Relaxed crystal structures

PrMg12 (I4/mmm), relaxed in r2SCAN:
{"group": "I4/mmm", "cell": {"a": 10.253, "c": 5.896}, "sites": [["Pr", "2a", 0, 0, 0], ["Mg", "8f", 0.25, 0.25, 0.25], ["Mg", "8i", 0.3529, 0, 0], ["Mg", "8j", 0.2863, 0.5, 0]]}

PrMg2 (Fd-3m), relaxed in r2SCAN:
{"group": "Fd-3m", "origin": 2, "cell": {"a": 8.702}, "sites": [["Pr", "8a", 0.125, 0.125, 0.125], ["Mg", "16d", 0.5, 0.5, 0.5]]}

PrMg2 (I4/mmm), relaxed in r2SCAN:
{"group": "I4/mmm", "cell": {"a": 3.452, "c": 13.768}, "sites": [["Pr", "2a", 0, 0, 0], ["Mg", "4e", 0, 0, 0.3208]]}

PrMg2 (P4/nmm), relaxed in r2SCAN:
{"group": "P4/nmm", "origin": 2, "cell": {"a": 5.294, "c": 11.663}, "sites": [["Pr", "2c", 0.25, 0.25, 0.9812], ["Pr", "2c", 0.25, 0.25, 0.3412], ["Mg", "2c", 0.25, 0.25, 0.6568], ["Mg", "4f", 0.75, 0.25, 0.1825], ["Mg", "2b", 0.75, 0.25, 0.5]]}

Pr4Mg4H (P4/mmm), relaxed in r2SCAN:
{"group": "P4/mmm", "cell": {"a": 5.427, "c": 8.141}, "sites": [["H", "1a", 0, 0, 0], ["Pr", "2f", 0, 0.5, 0], ["Pr", "2e", 0, 0.5, 0.5], ["Mg", "2g", 0, 0, 0.2627], ["Mg", "2h", 0.5, 0.5, 0.2464]]}

PrYMg4 (P4/nmm), relaxed in r2SCAN:
{"group": "P4/nmm", "origin": 2, "cell": {"a": 5.305, "c": 11.24}, "sites": [["Y", "2c", 0.25, 0.25, 0.9859], ["Pr", "2c", 0.25, 0.25, 0.3359], ["Mg", "2c", 0.25, 0.25, 0.6636], ["Mg", "4f", 0.75, 0.25, 0.1714], ["Mg", "2b", 0.75, 0.25, 0.5]]}

Y4Mg4H (P4/mmm), relaxed in r2SCAN:
{"group": "P4/mmm", "cell": {"a": 5.287, "c": 7.825}, "sites": [["H", "1a", 0, 0, 0], ["Y", "2f", 0, 0.5, 0], ["Y", "2e", 0, 0.5, 0.5], ["Mg", "2g", 0, 0, 0.2645], ["Mg", "2h", 0.5, 0.5, 0.2478]]}

CaPrMg4 (P4/nmm), relaxed in r2SCAN:
{"group": "P4/nmm", "origin": 2, "cell": {"a": 5.311, "c": 11.671}, "sites": [["Ca", "2c", 0.25, 0.25, 0.9918], ["Pr", "2c", 0.25, 0.25, 0.3455], ["Mg", "2c", 0.25, 0.25, 0.6581], ["Mg", "4f", 0.75, 0.25, 0.1807], ["Mg", "2b", 0.75, 0.25, 0.5]]}

PrMg4Zr (P4/nmm), relaxed in r2SCAN:
{"group": "P4/nmm", "origin": 2, "cell": {"a": 5.119, "c": 11.086}, "sites": [["Zr", "2c", 0.25, 0.25, 0.9881], ["Pr", "2c", 0.25, 0.25, 0.3265], ["Mg", "2c", 0.25, 0.25, 0.6708], ["Mg", "4f", 0.75, 0.25, 0.1544], ["Mg", "2b", 0.75, 0.25, 0.5]]}

LaPrMg4 (P4/nmm), relaxed in r2SCAN:
{"group": "P4/nmm", "origin": 2, "cell": {"a": 5.291, "c": 11.839}, "sites": [["La", "2c", 0.25, 0.25, 0.9796], ["Pr", "2c", 0.25, 0.25, 0.3433], ["Mg", "2c", 0.25, 0.25, 0.6548], ["Mg", "4f", 0.75, 0.25, 0.1867], ["Mg", "2b", 0.75, 0.25, 0.5]]}

LaPrMg4 (F-43m), relaxed in r2SCAN:
{"group": "F-43m", "cell": {"a": 8.739}, "sites": [["La", "4a", 0, 0, 0], ["Pr", "4c", 0.25, 0.25, 0.25], ["Mg", "16e", 0.6247, 0.6247, 0.6247]]}

LaPrMg4 (P4/nmm), relaxed in r2SCAN:
{"group": "P4/nmm", "origin": 2, "cell": {"a": 5.329, "c": 11.715}, "sites": [["Pr", "2c", 0.25, 0.25, 0.9799], ["La", "2c", 0.25, 0.25, 0.3403], ["Mg", "2c", 0.25, 0.25, 0.6584], ["Mg", "4f", 0.75, 0.25, 0.1798], ["Mg", "2b", 0.75, 0.25, 0.5]]}
